Relaxed point defects in Ag3Al2V3O12 (Ia-3d)

Each is one defect in a periodic cell, named by the atoms that it adds and removes. Nearby atoms may have rearranged, and its site needn't be the most stable one. Unless it was free, the lattice is the bulk crystal's, which may come from another functional.

One interstitial V atom (Ag12Al8O48V13, charge +5), relaxed in r2SCAN:
81
Lattice="6.1281 6.1281 -6.1281 6.1281 6.1281 6.1281 6.1281 -6.1281 -6.1281" pbc="T T T"
O 12.049 0.712 -10.423
V 10.757 0.078 -9.192
O 13.487 2.349 -8.991
O 9.711 1.301 -8.618
O 10.927 3.565 -8.616
O 11.67 -0.504 -7.866
V 12.248 2.98 -7.698
O 9.698 -2.484 -7.458
O 8.621 3.628 -7.325
O 7.889 -0.524 -6.708
O 11.664 1.758 -6.658
O 12.818 4.255 -6.697
O 10.516 5.545 -6.634
O 6.838 -4.295 -6.335
Ag 15.382 4.595 -6.206
Al 12.346 6.041 -6.15
V 9.114 -1.568 -6.135
Ag 9.195 1.532 -6.137
Al 12.17 -0.022 -6.04
V 9.193 4.629 -6.05
O 6.649 1.813 -5.709
O 10.387 -0.568 -5.56
O 5.685 4.433 -5.555
O 14.071 6.546 -5.607
O 7.961 5.921 -5.415
O 8.48 -2.859 -4.904
O 14.793 2.641 -4.882
O 9.772 3.586 -4.827
V 7.661 -4.592 -4.595
Ag 5.575 -2.518 -4.601
V 6.162 3.061 -4.606
Ag 12.26 3.057 -4.598
O 6.668 -0.458 -4.449
O 11.732 5.542 -4.371
O 12.676 0.522 -4.317
O 9.401 7.357 -3.781
O 8.771 1.245 -3.593
O 4.854 2.576 -3.575
O 7.51 3.515 -3.611
O 15.887 4.931 -3.638
O 13.502 8.668 -3.49
Al 15.34 3.149 -3.159
V 7.667 -0.003 -3.105
Ag 4.595 0.069 -3.144
V 10.69 6.122 -3.148
Ag 13.784 6.122 -3.062
Ag 10.724 -0.064 -2.988
Al 9.277 2.97 -3.048
Al 15.225 9.211 -2.983
O 8.622 -1.374 -2.627
O 9.769 4.802 -2.564
O 11.063 2.499 -2.502
O 13.562 3.653 -2.538
Ag 7.656 5.561 -2.507
O 11.691 6.696 -1.874
O 6.637 0.478 -1.796
Ag 6.205 2.988 -1.535
V 12.339 3.069 -1.499
Ag 12.178 9.273 -1.534
O 9.636 8.623 -1.375
O 8.712 2.552 -1.275
Ag 3.624 1.528 -0.57
O 11.753 4.392 -0.584
O 7.804 6.679 -0.465
O 10.562 0.567 -0.444
Al 12.234 6.218 -0.087
V 9.192 1.521 0.034
V 9.153 7.669 -0.005
Al 12.249 12.247 -0.006
Ag 9.122 4.595 0.072
O 5.67 1.678 0.54
O 6.613 4.334 0.502
O 10.458 6.634 0.476
O 9.644 2.52 1.379
V 6.128 3.026 1.534
O 4.758 3.507 2.485
O 8.684 4.859 2.581
Al 3.075 3.07 3.066
V 7.649 6.164 3.063
O 8.639 7.514 3.521
O 6.698 5.683 4.434

One interstitial V atom (Ag12Al8O48V13, charge +4, atomic moments summing to 0.9 μB), relaxed in r2SCAN:
81
Lattice="6.1281 6.1281 -6.1281 6.1281 6.1281 6.1281 6.1281 -6.1281 -6.1281" pbc="T T T"
O 12.023 0.68 -10.416
V 10.752 0.078 -9.192
O 13.478 2.378 -8.964
O 9.7 1.302 -8.617
O 10.923 3.561 -8.606
O 11.662 -0.499 -7.862
V 12.251 2.98 -7.694
O 9.691 -2.473 -7.464
O 8.618 3.631 -7.333
O 7.887 -0.512 -6.707
O 12.826 4.263 -6.701
O 11.669 1.758 -6.645
O 10.522 5.536 -6.628
O 6.81 -4.288 -6.363
Ag 15.396 4.594 -6.215
V 9.112 -1.563 -6.135
Ag 9.184 1.532 -6.124
V 9.195 4.623 -6.05
Al 12.344 6.039 -6.146
Al 12.167 -0.018 -6.043
O 6.647 1.811 -5.703
O 10.394 -0.572 -5.556
O 5.679 4.426 -5.568
O 14.069 6.554 -5.609
O 7.97 5.893 -5.447
O 8.51 -2.835 -4.911
O 14.796 2.633 -4.879
O 9.772 3.572 -4.826
Ag 5.569 -2.508 -4.599
V 6.157 3.063 -4.608
Ag 12.261 3.055 -4.599
O 6.67 -0.457 -4.445
O 11.745 5.544 -4.372
O 12.685 0.52 -4.32
O 9.425 7.348 -3.751
O 8.764 1.248 -3.589
O 4.852 2.575 -3.572
O 7.506 3.517 -3.614
O 15.89 4.924 -3.642
O 13.506 8.671 -3.496
Al 15.335 3.151 -3.156
V 7.668 -0.004 -3.099
Ag 4.595 0.063 -3.135
Al 9.279 2.973 -3.051
V 10.694 6.122 -3.148
Ag 13.785 6.136 -3.072
Ag 10.723 -0.079 -2.983
Al 15.23 9.208 -2.98
O 8.627 -1.367 -2.621
O 13.561 3.649 -2.552
O 9.78 4.796 -2.57
O 11.056 2.492 -2.498
Ag 7.657 5.556 -2.499
O 11.686 6.7 -1.866
O 6.633 0.482 -1.792
Ag 6.195 2.995 -1.535
V 12.337 3.068 -1.504
Ag 12.171 9.276 -1.535
O 9.639 8.629 -1.368
O 8.708 2.557 -1.278
Ag 3.633 1.53 -0.574
O 11.756 4.396 -0.592
O 10.556 0.561 -0.451
O 7.808 6.678 -0.464
Al 12.237 6.216 -0.09
V 9.194 1.521 0.029
V 9.157 7.67 -0.007
Ag 9.126 4.595 0.065
O 5.671 1.682 0.544
O 6.614 4.337 0.5
O 10.461 6.631 0.48
O 9.647 2.518 1.375
V 1.533 1.53 1.529
V 6.126 3.032 1.537
O 4.764 3.511 2.496
O 8.688 4.856 2.578
Al 3.064 3.062 3.059
V 7.649 6.16 3.064
O 8.639 7.51 3.521
O 6.689 5.679 4.426
Al 6.127 6.127 6.127

O in place of one Ag atom (Ag11Al8O49V12, charge -1), loosely relaxed in r2SCAN:
80
Lattice="6.1281 6.1281 -6.1281 6.1281 6.1281 6.1281 6.1281 -6.1281 -6.1281" pbc="T T T"
O 11.801 0.746 -10.695
O 9.791 -1.329 -9.68
V 10.824 -0.06 -9.087
O 9.774 1.292 -8.723
O 13.54 2.591 -8.645
O 11.48 -0.657 -7.62
V 12.251 3.059 -7.64
O 8.698 3.542 -7.46
O 7.927 -0.508 -6.638
O 11.7 1.752 -6.62
O 12.794 4.356 -6.608
Ag 9.19 1.516 -6.178
V 9.213 4.582 -6.166
V 9.218 -1.536 -6.087
Ag 15.324 4.585 -6.08
Al 12.262 6.123 -6.119
Al 12.221 0.007 -6.04
O 7.907 5.596 -5.731
O 6.631 1.774 -5.649
O 14.048 6.624 -5.598
O 10.457 -0.513 -5.399
O 9.714 3.56 -4.855
O 8.642 -2.55 -4.808
Ag 6.169 -2.991 -4.627
V 6.118 3.071 -4.604
Ag 12.271 3.088 -4.606
O 6.641 -0.518 -4.368
O 11.731 5.617 -4.36
O 12.769 0.569 -4.321
O 8.69 1.286 -3.597
O 7.419 3.52 -3.598
O 9.647 7.402 -3.586
O 13.577 8.629 -3.562
O 4.857 2.5 -3.55
O 6.418 6.21 -3.489
Al 3.103 -3.082 -3.093
Ag 4.62 -0.004 -3.06
V 7.673 -0.005 -3.062
Al 9.183 3.081 -3.093
V 10.667 6.121 -3.069
Ag 10.703 -0.009 -3.028
Al 3.097 3.04 -3.037
Ag 13.831 6.124 -3.044
Al 9.173 9.152 -3.035
O 4.858 -2.525 -2.573
O 10.953 2.554 -2.595
O 13.582 3.611 -2.609
O 8.697 -1.299 -2.522
O 2.579 1.262 -2.531
O 9.66 4.831 -2.55
O 6.657 0.521 -1.761
O 11.74 6.625 -1.779
V 12.275 3.069 -1.596
Ag 6.17 3.139 -1.521
Ag 12.27 9.144 -1.53
O 8.659 2.546 -1.313
O 9.71 8.661 -1.278
O 3.552 3.493 -1.233
O 12.818 1.736 -0.665
O 4.382 -0.515 -0.557
O 10.502 0.517 -0.573
O 11.77 4.332 -0.514
O 7.855 6.634 -0.464
Ag 9.127 4.612 -0.119
V 9.202 1.529 -0.018
Al 12.251 6.121 -0.016
V 9.179 7.626 0.009
Ag 3.035 1.497 0.11
O 5.623 1.772 0.491
O 10.481 6.592 0.526
O 11.715 10.524 0.516
O 6.647 4.365 0.6
O 9.719 2.579 1.255
O 8.704 8.669 1.312
V 6.131 3.033 1.568
O 8.704 4.82 2.506
O 4.824 3.527 2.589
V 7.684 6.107 3.053
O 6.614 5.514 4.293
Al 6.158 6.098 6.017

O in place of one Ag atom (Ag11Al8O49V12, charge -3), loosely relaxed in r2SCAN:
80
Lattice="6.1281 6.1281 -6.1281 6.1281 6.1281 6.1281 6.1281 -6.1281 -6.1281" pbc="T T T"
O 11.706 0.7 -10.587
V 10.855 -0.058 -9.243
O 9.723 1.347 -8.822
O 13.494 2.503 -8.628
O 11.602 -0.181 -7.704
V 12.237 3.106 -7.631
O 8.741 3.623 -7.472
O 12.817 4.42 -6.654
O 6.721 -4.382 -6.63
O 7.896 -0.525 -6.628
O 11.669 1.945 -6.477
Ag 8.954 1.561 -6.327
V 9.204 -1.523 -6.086
V 9.241 4.593 -6.128
Ag 15.428 4.595 -6.068
Al 6.149 6.087 -6.088
Al 12.178 0.147 -6.03
O 6.51 1.8 -5.717
O 7.918 5.536 -5.58
O 10.432 -0.479 -5.471
O 9.82 3.528 -4.889
O 8.631 -2.596 -4.827
O 14.755 2.582 -4.806
Ag 6.149 -3.103 -4.581
V 6.086 3.228 -4.473
Ag 12.373 3.213 -4.54
O 6.678 -0.466 -4.352
O 11.75 5.635 -4.389
O 12.731 0.601 -4.295
O 7.6 3.025 -3.661
O 4.765 2.422 -3.6
O 9.625 7.373 -3.603
O 8.987 1.086 -3.55
O 5.903 4.653 -3.488
O 15.675 4.89 -3.54
Al 3.124 -3.041 -3.12
V 7.735 -0.006 -3.059
Ag 4.648 0.057 -3.057
Al 9.31 2.946 -3.131
V 10.651 6.084 -3.104
Al 3.116 3.114 -3.039
Ag 13.796 6.256 -2.969
Al 9.121 9.103 -3.047
Ag 10.808 -0.244 -2.914
O 4.864 -2.453 -2.58
O 9.654 4.772 -2.619
O 8.625 -1.389 -2.522
O 2.583 1.333 -2.5
O 11.046 2.55 -2.549
O 13.597 3.599 -2.463
O 6.722 0.568 -1.77
O 11.685 6.562 -1.796
Ag 6.35 3.353 -1.574
Ag 12.352 9.096 -1.559
V 12.297 3.068 -1.472
O 8.733 2.528 -1.325
O 9.672 8.638 -1.295
O 3.672 3.603 -1.245
O 10.519 0.55 -0.591
O 4.383 -0.454 -0.536
O 11.751 4.356 -0.444
O 7.827 6.699 -0.424
Ag 9.058 4.649 -0.229
Al 6.169 0.044 -0.019
Ag 3.051 1.513 0.03
V 9.239 1.551 0
Al 12.221 6.193 0.026
V 9.166 7.662 0.038
O 11.706 10.464 0.238
O 7.935 0.535 0.533
O 5.632 1.806 0.467
O 6.579 4.432 0.528
O 10.413 6.558 0.531
O 9.723 2.689 1.215
V 6.101 3.092 1.52
O 7.43 2.617 2.518
O 8.715 4.882 2.506
O 4.778 3.526 2.553
V 7.706 6.176 3.061
O 6.728 5.639 4.361

O in place of one Ag atom (Ag11Al8O49V12, charge -2, atomic moments summing to 0.9 μB), loosely relaxed in r2SCAN:
80
Lattice="6.1281 6.1281 -6.1281 6.1281 6.1281 6.1281 6.1281 -6.1281 -6.1281" pbc="T T T"
O 11.692 0.718 -10.592
V 10.849 -0.019 -9.242
Al 15.225 2.992 -9.189
O 9.751 1.329 -8.781
O 13.474 2.506 -8.655
O 11.658 -0.279 -7.744
V 12.228 3.098 -7.641
O 8.72 3.597 -7.458
O 7.929 -0.502 -6.675
O 6.721 -4.378 -6.641
O 12.794 4.405 -6.642
O 11.668 1.898 -6.515
Ag 9.089 1.541 -6.234
V 9.216 -1.52 -6.109
Al 12.207 0.116 -6.052
V 9.212 4.58 -6.126
Ag 15.34 4.615 -6.086
Al 6.131 6.097 -6.103
O 6.617 1.892 -5.879
O 7.875 5.509 -5.596
O 14.037 6.657 -5.574
O 10.474 -0.512 -5.496
O 9.758 3.523 -4.86
O 8.651 -2.579 -4.84
O 14.773 2.589 -4.805
Ag 6.124 -3.061 -4.599
Ag 12.345 3.177 -4.551
O 6.713 -0.309 -4.396
V 6.09 3.223 -4.435
O 11.707 5.614 -4.388
O 12.756 0.598 -4.314
O 4.784 2.44 -3.589
O 7.543 2.826 -3.592
O 6.044 4.691 -3.613
O 9.614 7.385 -3.611
O 9.081 1.082 -3.518
O 15.756 4.876 -3.542
O 13.527 8.699 -3.519
Al 3.098 -3.052 -3.088
Ag 4.654 0.011 -3.08
V 7.743 0.06 -3.054
Al 9.304 2.945 -3.096
V 10.62 6.086 -3.106
Al 3.113 3.104 -3.032
Ag 13.797 6.175 -3.043
Ag 10.831 -0.205 -2.927
O 4.848 -2.458 -2.58
O 8.565 -1.369 -2.556
O 9.611 4.781 -2.605
O 2.59 1.32 -2.51
O 11.056 2.593 -2.527
O 13.612 3.614 -2.479
O 6.705 0.571 -1.753
O 11.69 6.598 -1.828
Ag 6.345 3.407 -1.573
V 12.317 3.092 -1.467
Ag 12.168 9.145 -1.484
O 8.728 2.535 -1.297
O 3.679 3.584 -1.251
O 9.63 8.662 -1.304
O 10.505 0.546 -0.576
O 4.353 -0.465 -0.532
O 11.778 4.388 -0.437
O 7.852 6.672 -0.427
Ag 9.133 4.657 -0.171
Al 6.139 0.036 -0.015
Ag 3.035 1.499 0.036
V 9.22 1.543 0.019
Al 12.265 6.234 -0.034
V 9.164 7.672 0.033
O 11.65 10.429 0.204
O 5.618 1.805 0.509
O 10.474 6.64 0.512
O 6.607 4.392 0.564
O 9.683 2.669 1.251
V 6.109 3.072 1.564
O 8.702 4.867 2.513
O 4.808 3.533 2.644
V 7.702 6.167 3.06
O 6.704 5.621 4.354

O in place of one Al atom (Ag12Al7O49V12, charge -1), loosely relaxed in r2SCAN:
80
Lattice="6.1281 6.1281 -6.1281 6.1281 6.1281 6.1281 6.1281 -6.1281 -6.1281" pbc="T T T"
O 11.623 0.767 -10.159
O 9.73 -1.286 -9.73
Al 9.217 -3.028 -9.195
Al 9.176 3.081 -9.124
V 10.665 0.035 -9.031
O 13.568 2.474 -8.701
O 10.989 3.541 -8.672
O 9.555 1.301 -8.511
V 12.301 3.035 -7.672
O 8.657 3.622 -7.419
O 6.848 -4.104 -6.787
O 11.752 1.742 -6.673
O 7.892 -0.559 -6.634
O 12.868 4.328 -6.63
V 9.184 -1.574 -6.106
Al 6.135 0 -6.122
Ag 9.132 1.537 -6.1
V 9.349 4.541 -6.1
Al 12.299 6.12 -6.126
Ag 15.371 4.502 -5.995
O 10.469 -0.532 -5.594
O 6.698 1.711 -5.631
O 5.504 4.171 -5.458
O 14.066 6.598 -5.53
O 8.197 5.529 -5.429
O 8.658 -2.65 -4.86
O 14.846 2.645 -4.887
O 9.863 3.43 -4.834
Ag 6.105 -3.194 -4.668
Ag 12.275 3.069 -4.601
V 6.147 2.961 -4.529
O 12.697 0.563 -4.412
O 11.763 5.603 -4.372
O 6.61 -0.541 -4.343
O 8.771 1.224 -3.569
O 7.499 3.548 -3.556
O 9.682 7.397 -3.594
O 4.845 2.455 -3.464
O 13.506 8.719 -3.486
Ag 7.546 6.02 -3.27
V 7.678 -0.039 -3.072
Al 9.235 3.034 -3.083
V 10.733 6.13 -3.078
Al 9.189 9.148 -3.105
Ag 4.627 -0.004 -3.006
Ag 10.932 0.171 -3.019
Ag 13.784 6.176 -3.041
O 13.563 3.721 -2.692
O 8.641 -1.371 -2.622
O 9.727 4.817 -2.571
O 10.954 2.486 -2.511
O 11.742 6.656 -1.777
O 6.725 0.516 -1.736
O 5.669 5.532 -1.708
V 12.293 3.197 -1.595
Ag 6.134 3.062 -1.524
Ag 12.249 9.492 -1.418
O 8.656 2.582 -1.271
O 3.573 3.548 -1.285
O 9.741 8.701 -1.326
O 9.977 -0.022 -1.08
O 4.468 -0.499 -0.572
O 11.684 4.411 -0.473
O 7.928 6.632 -0.497
O 10.77 0.756 -0.172
Ag 2.863 1.412 -0.135
V 9.145 1.579 0.036
Ag 9.236 4.605 -0.045
Al 6.125 6.106 -0.006
V 9.221 7.668 -0.037
O 5.662 1.774 0.519
O 10.5 6.684 0.53
O 6.68 4.366 0.561
O 9.61 2.571 1.357
V 6.12 3.074 1.568
O 8.82 4.842 2.455
O 4.812 3.602 2.572
V 7.747 6.132 2.937
O 8.685 7.484 3.513
O 6.793 5.539 4.152

O in place of one Al atom (Ag12Al7O49V12, charge -3), loosely relaxed in r2SCAN:
80
Lattice="6.1281 6.1281 -6.1281 6.1281 6.1281 6.1281 6.1281 -6.1281 -6.1281" pbc="T T T"
O 11.657 0.739 -10.107
O 9.755 -1.315 -9.708
Al 9.156 3.057 -9.13
V 10.673 0.012 -9.008
O 13.558 2.473 -8.726
O 10.987 3.524 -8.675
O 9.559 1.285 -8.513
V 12.291 3.015 -7.677
O 8.655 3.575 -7.43
O 6.923 -4.06 -6.814
O 11.756 1.719 -6.669
O 7.908 -0.548 -6.628
O 12.825 4.305 -6.641
V 9.198 -1.57 -6.101
Al 6.146 0.015 -6.136
Ag 9.103 1.532 -6.122
V 9.324 4.5 -6.113
Al 12.276 6.101 -6.125
Ag 15.308 4.556 -5.94
O 6.686 1.729 -5.657
O 10.494 -0.544 -5.562
O 8.13 5.421 -5.456
O 14.018 6.6 -5.537
O 5.562 4.204 -5.372
O 8.666 -2.654 -4.86
O 9.86 3.415 -4.824
Ag 6.057 -3.222 -4.706
Ag 12.279 2.999 -4.598
V 6.191 2.951 -4.504
O 6.61 -0.55 -4.351
O 12.805 0.556 -4.434
O 11.758 5.578 -4.374
O 8.682 1.242 -3.578
O 9.679 7.386 -3.625
O 4.876 2.446 -3.454
O 7.522 3.557 -3.518
O 13.482 8.69 -3.472
Ag 7.601 6.042 -3.254
Ag 10.825 0.07 -3.25
V 7.661 -0.048 -3.063
Al 9.251 3.032 -3.066
Al 3.122 3.085 -3.067
V 10.743 6.128 -3.082
Ag 13.794 6.156 -3.072
Al 9.167 9.131 -3.104
Ag 4.631 -0.017 -3.01
O 13.595 3.721 -2.718
O 8.647 -1.377 -2.627
O 2.647 1.37 -2.563
O 9.748 4.826 -2.558
O 10.976 2.501 -2.539
O 11.757 6.659 -1.796
O 6.691 0.499 -1.73
O 5.653 5.509 -1.664
V 12.314 3.197 -1.622
Ag 6.159 3.077 -1.507
O 9.732 8.66 -1.353
Ag 11.828 9.979 -1.419
O 8.653 2.626 -1.281
O 3.595 3.575 -1.275
O 9.957 0.153 -1.134
O 4.442 -0.511 -0.555
O 7.943 6.602 -0.568
O 11.722 4.423 -0.495
O 10.762 0.9 -0.173
Ag 2.914 1.393 -0.029
V 9.123 1.57 0.011
Ag 9.279 4.588 0.006
Al 6.171 6.093 0.002
V 9.221 7.645 -0.047
O 5.631 1.757 0.52
O 10.513 6.654 0.512
O 6.69 4.345 0.576
O 8.729 8.663 1.26
O 9.59 2.558 1.373
V 6.127 3.043 1.57
O 8.823 4.819 2.477
O 4.806 3.551 2.573
V 7.81 6.172 2.958
O 6.91 5.663 4.226

O in place of one Al atom (Ag12Al7O49V12, charge -2, atomic moments summing to 1 μB), loosely relaxed in r2SCAN:
80
Lattice="6.1281 6.1281 -6.1281 6.1281 6.1281 6.1281 6.1281 -6.1281 -6.1281" pbc="T T T"
O 11.629 0.763 -10.133
O 9.738 -1.3 -9.727
Al 9.22 -3.035 -9.189
Al 9.175 3.072 -9.131
V 10.664 0.024 -9.023
O 13.575 2.482 -8.705
O 10.991 3.536 -8.677
O 9.553 1.296 -8.514
V 12.301 3.032 -7.677
O 8.655 3.598 -7.432
O 6.869 -4.076 -6.794
O 11.758 1.736 -6.677
O 7.892 -0.559 -6.621
O 12.849 4.32 -6.631
V 9.195 -1.563 -6.098
Al 6.136 0.002 -6.122
Ag 9.13 1.53 -6.112
V 9.33 4.522 -6.107
Al 12.285 6.113 -6.125
Ag 15.374 4.517 -5.988
O 10.485 -0.526 -5.562
O 6.696 1.709 -5.62
O 8.139 5.451 -5.455
O 14.052 6.589 -5.54
O 5.498 4.166 -5.443
O 8.672 -2.646 -4.856
O 14.845 2.602 -4.879
O 9.859 3.424 -4.828
Ag 6.111 -3.214 -4.679
Ag 12.269 3.038 -4.594
V 6.152 2.964 -4.518
O 12.773 0.575 -4.442
O 11.762 5.601 -4.371
O 6.6 -0.555 -4.342
O 8.725 1.233 -3.568
O 9.691 7.4 -3.601
O 4.85 2.449 -3.456
O 7.497 3.557 -3.541
O 13.503 8.704 -3.493
Ag 7.581 6.07 -3.293
V 7.662 -0.043 -3.069
Ag 10.877 0.125 -3.116
Al 9.234 3.039 -3.079
V 10.742 6.133 -3.074
Ag 13.789 6.162 -3.058
Al 9.196 9.152 -3.097
Ag 4.616 -0.002 -2.999
O 13.568 3.724 -2.703
O 8.642 -1.367 -2.62
O 2.578 1.36 -2.574
O 9.744 4.821 -2.564
O 10.952 2.481 -2.52
O 11.752 6.665 -1.778
O 6.705 0.509 -1.734
O 5.648 5.524 -1.685
V 12.291 3.196 -1.607
Ag 6.134 3.086 -1.522
Ag 12.242 9.552 -1.415
O 8.65 2.597 -1.276
O 3.582 3.581 -1.282
O 9.75 8.702 -1.327
O 9.968 0.03 -1.089
O 4.451 -0.503 -0.558
O 7.944 6.626 -0.553
O 11.685 4.418 -0.486
O 10.763 0.812 -0.179
Ag 2.867 1.404 -0.052
V 9.132 1.578 0.026
Ag 9.249 4.605 -0.023
Al 6.15 6.107 -0.008
V 9.221 7.666 -0.044
O 5.66 1.774 0.517
O 10.502 6.678 0.522
O 6.69 4.364 0.564
O 9.599 2.565 1.358
V 6.123 3.071 1.567
O 8.819 4.836 2.467
O 4.818 3.593 2.575
V 7.76 6.148 2.95
O 6.788 5.57 4.147

O in place of one V atom (Ag12Al8O49V11, charge +1, atomic moments summing to 3.7 μB), loosely relaxed in r2SCAN:
80
Lattice="6.1281 6.1281 -6.1281 6.1281 6.1281 6.1281 6.1281 -6.1281 -6.1281" pbc="T T T"
O 11.596 0.489 -10.539
V 10.618 -0.002 -9.193
Al 15.281 3.036 -9.16
O 9.586 1.29 -8.681
O 13.501 2.499 -8.719
O 11.599 -0.509 -7.853
V 12.235 3.024 -7.676
O 8.686 3.603 -7.426
O 12.876 4.309 -6.699
O 7.999 -0.556 -6.614
O 11.705 1.77 -6.584
O 10.562 5.578 -6.575
V 9.245 -1.614 -6.084
Al 6.229 0.047 -6.129
Al 12.221 -0.021 -6.076
Ag 9.243 1.549 -6.114
V 9.191 4.632 -6.119
Ag 15.363 4.582 -6.136
Al 12.364 6.081 -6.125
O 7.86 5.645 -5.661
O 6.741 1.816 -5.556
O 10.482 -0.55 -5.499
O 8.675 -2.675 -4.811
O 9.677 3.623 -4.796
Ag 6.121 -3.012 -4.665
Ag 12.308 3.252 -4.652
V 6.108 3.105 -4.584
O 6.657 -0.529 -4.374
O 12.224 5.355 -4.419
O 12.736 0.568 -4.332
O 8.682 1.31 -3.571
O 4.823 2.572 -3.555
O 15.656 4.857 -3.564
O 9.377 7.148 -3.618
O 7.376 3.633 -3.544
Ag 4.61 -0.001 -3.075
V 7.674 -0.005 -3.067
Ag 10.71 -0.003 -3.069
Al 9.15 3.085 -3.105
Ag 7.353 6.126 -3.058
O 10.185 6.138 -3.089
Al 3.06 3.02 -3.048
Ag 13.668 6.08 -3
O 4.829 -2.55 -2.574
O 8.687 -1.316 -2.555
O 10.936 2.707 -2.636
O 13.569 3.525 -2.565
O 2.567 1.255 -2.502
O 9.401 5.129 -2.535
O 6.641 0.515 -1.771
O 12.191 6.91 -1.711
V 12.228 3.125 -1.566
Ag 6.123 3 -1.469
Ag 12.34 9.011 -1.496
O 8.684 2.692 -1.328
O 3.627 3.508 -1.275
O 9.674 8.621 -1.337
O 10.483 0.544 -0.641
O 11.749 4.493 -0.615
O 12.707 1.806 -0.539
O 7.86 6.601 -0.47
Al 12.219 0.009 -0.059
V 9.254 1.62 -0.057
Ag 9.228 4.659 -0.079
V 9.19 7.617 -0.014
Ag 3.096 1.467 0.058
O 7.999 0.578 0.441
O 6.576 4.306 0.539
O 10.561 6.668 0.454
O 11.699 10.479 0.451
O 5.614 1.629 0.605
O 9.765 2.617 1.273
O 8.686 8.65 1.288
V 6.107 2.984 1.565
O 8.688 4.859 2.491
O 7.449 2.572 2.563
O 4.808 3.411 2.626
Al 9.196 3.101 3.037
V 7.647 6.12 3.062
O 6.608 5.538 4.329

O in place of one V atom (Ag12Al8O49V11, charge -1, atomic moments summing to 1.8 μB), loosely relaxed in r2SCAN:
80
Lattice="6.1281 6.1281 -6.1281 6.1281 6.1281 6.1281 6.1281 -6.1281 -6.1281" pbc="T T T"
O 11.627 0.5 -10.53
V 10.617 0.002 -9.192
Al 9.183 -3.058 -9.145
O 13.507 2.446 -8.791
O 9.606 1.299 -8.704
O 11.608 -0.503 -7.843
V 12.231 3.006 -7.773
O 8.7 3.602 -7.458
O 12.906 4.316 -6.942
O 10.567 5.543 -6.653
O 11.705 1.784 -6.623
O 7.997 -0.583 -6.506
Ag 9.123 1.538 -6.249
Al 12.371 6.013 -6.197
V 9.265 -1.609 -6.051
Al 12.204 -0.016 -6.1
Al 6.234 0.106 -6.056
V 9.199 4.616 -6.137
Ag 15.288 4.578 -6.049
O 7.867 5.633 -5.695
O 10.49 -0.516 -5.471
O 6.765 1.801 -5.294
O 8.691 -2.694 -4.811
O 9.646 3.596 -4.821
Ag 6.139 -2.998 -4.68
Ag 12.286 2.953 -4.652
O 12.392 5.089 -4.656
V 6.097 3.119 -4.478
O 6.662 -0.56 -4.322
O 12.714 0.578 -4.341
O 9.396 7.152 -3.686
O 15.73 4.839 -3.559
O 8.731 1.329 -3.528
O 4.799 2.539 -3.473
O 7.371 3.675 -3.455
O 10.241 6.066 -3.244
Ag 4.603 0.006 -3.058
V 7.724 -0.005 -3.064
Ag 10.705 -0.005 -3.058
Al 9.17 3.172 -3.079
Ag 12.969 6.138 -3.071
Al 9.174 9.084 -3.057
Ag 7.403 6.124 -3.015
O 4.81 -2.537 -2.652
O 8.736 -1.339 -2.591
O 10.954 2.76 -2.589
O 2.523 1.276 -2.501
O 13.584 3.594 -2.501
O 9.422 5.096 -2.523
O 6.677 0.549 -1.795
V 12.245 3.175 -1.521
O 12.383 7.161 -1.462
Ag 12.311 9.314 -1.473
Ag 6.132 2.987 -1.443
O 8.7 2.695 -1.313
O 3.637 3.515 -1.251
O 9.653 8.607 -1.334
O 10.494 0.515 -0.643
O 11.75 4.55 -0.585
O 12.694 1.819 -0.516
O 7.859 6.609 -0.431
V 9.267 1.608 -0.069
Ag 9.247 4.68 -0.059
Al 12.214 0.013 -0.017
Ag 3.105 1.444 0.018
V 9.194 7.627 0.005
O 8.005 0.581 0.402
O 6.562 4.308 0.516
O 10.557 6.699 0.526
O 11.704 10.471 0.497
O 5.628 1.565 0.585
O 9.776 2.616 1.251
O 8.698 8.665 1.312
V 6.118 2.948 1.518
O 7.462 2.547 2.496
O 8.656 4.864 2.493
O 4.824 3.358 2.579
Al 9.19 3.071 3.009
V 7.629 6.132 3.062
O 6.592 5.564 4.341
